Relaxed surfaces of PtTe2 (P-3m1)

Miller indices refer to the conventional cell with roughly a = 4.0 Å, c = 5.3 Å. A slab's termination, or an adsorbate's site, needn't be the most stable one. Unless it was free, the lattice is the bulk crystal's, which may come from another functional.

A (0001) slab (2 Pt and 4 Te atoms), relaxed in r2SCAN:
6
Lattice="4.0463 0 0 -2.0231 3.5042 0 0 0 22.5083" pbc="T T F"
Te 2.023 1.168 7.103
Pt 0 0 8.488
Te 0 2.336 9.836
Te 2.023 1.168 12.672
Pt 0 0 14.02
Te 0 2.336 15.406

A (0001) slab with OH added as an adsorbate (1 H, 1 O, 6 Pt and 12 Te atoms), relaxed in r2SCAN with the first 9 atoms held:
20
Lattice="0 7.0084 0 -6.0694 3.5042 0 0 0 22.5083" pbc="T T F"
Te -2.023 1.168 5.853
Te -4.046 4.672 5.853
Te 0 4.672 5.853
Pt 0 0 7.238
Pt -2.023 3.504 7.238
Pt -4.046 7.008 7.238
Te -4.046 2.336 8.586
Te 0 2.336 8.586
Te -2.023 5.84 8.586
Te -1.917 1.221 11.21
Te -4.054 4.7 11.373
Te -6.041 8.161 11.381
Pt -4 7.028 12.624
Pt -2.025 3.495 12.662
Pt -0.009 7.004 12.681
Te -2.051 5.828 14.03
Te -4.049 9.317 14.029
Te -0.153 2.25 14.166
O -1.524 1.338 15.47
H -1.671 1.923 16.224

A (0001) slab with OH added as an adsorbate (1 H, 1 O, 6 Pt and 12 Te atoms), relaxed in r2SCAN with the first 9 atoms held:
20
Lattice="0 7.0084 0 -6.0694 3.5042 0 0 0 22.5083" pbc="T T F"
Te -2.023 1.168 5.853
Te -4.046 4.672 5.853
Te 0 4.672 5.853
Pt 0 0 7.238
Pt -2.023 3.504 7.238
Pt -4.046 7.008 7.238
Te -4.046 2.336 8.586
Te 0 2.336 8.586
Te -2.023 5.84 8.586
Te 0 4.705 11.194
Te -4.026 4.678 11.36
Te -2.043 8.182 11.36
Pt 0 0.001 12.624
Pt -2.012 3.5 12.642
Pt -4.057 7.004 12.642
Te 0 2.334 14.018
Te -1.953 5.799 14.056
Te -4.116 9.303 14.056
O 0 4.874 15.207
H 0 5.093 16.147

A (0001) slab with OH added as an adsorbate (1 H, 1 O, 6 Pt and 12 Te atoms), relaxed in r2SCAN with the first 9 atoms held:
20
Lattice="0 7.0084 0 -6.0694 3.5042 0 0 0 22.5083" pbc="T T F"
Te -2.023 1.168 5.853
Te -4.046 4.672 5.853
Te 0 4.672 5.853
Pt 0 0 7.238
Pt -2.023 3.504 7.238
Pt -4.046 7.008 7.238
Te -4.046 2.336 8.586
Te 0 2.336 8.586
Te -2.023 5.84 8.586
Te -2.023 8.051 11.209
Te -4.017 4.645 11.38
Te -0.03 4.645 11.38
Pt -2.023 3.446 12.636
Pt -4.043 7.003 12.667
Pt -0.003 7.003 12.667
Te -4.041 2.344 14.034
Te -0.005 2.344 14.034
Te -2.023 6.002 14.161
O -2.023 7.702 15.419
H -2.023 7.408 16.337

A (0001) slab with O2H added as an adsorbate (1 H, 2 O, 6 Pt and 12 Te atoms), relaxed in r2SCAN with the first 9 atoms held:
21
Lattice="0 7.0084 0 -6.0694 3.5042 0 0 0 22.5083" pbc="T T F"
Te -2.023 1.168 5.853
Te -4.046 4.672 5.853
Te 0 4.672 5.853
Pt 0 0 7.238
Pt -2.023 3.504 7.238
Pt -4.046 7.008 7.238
Te -4.046 2.336 8.586
Te 0 2.336 8.586
Te -2.023 5.84 8.586
Te -6.051 8.076 11.223
Te -4.054 4.668 11.362
Te -2.001 8.162 11.37
Pt -6.058 10.479 12.617
Pt -2.011 3.505 12.658
Pt -4.041 7.012 12.681
Te -4.048 2.371 14.034
Te -1.988 5.852 14.025
Te -0.003 2.44 14.128
O -5.868 7.693 15.434
O -0.712 4.078 16.545
H -0.131 3.714 17.227
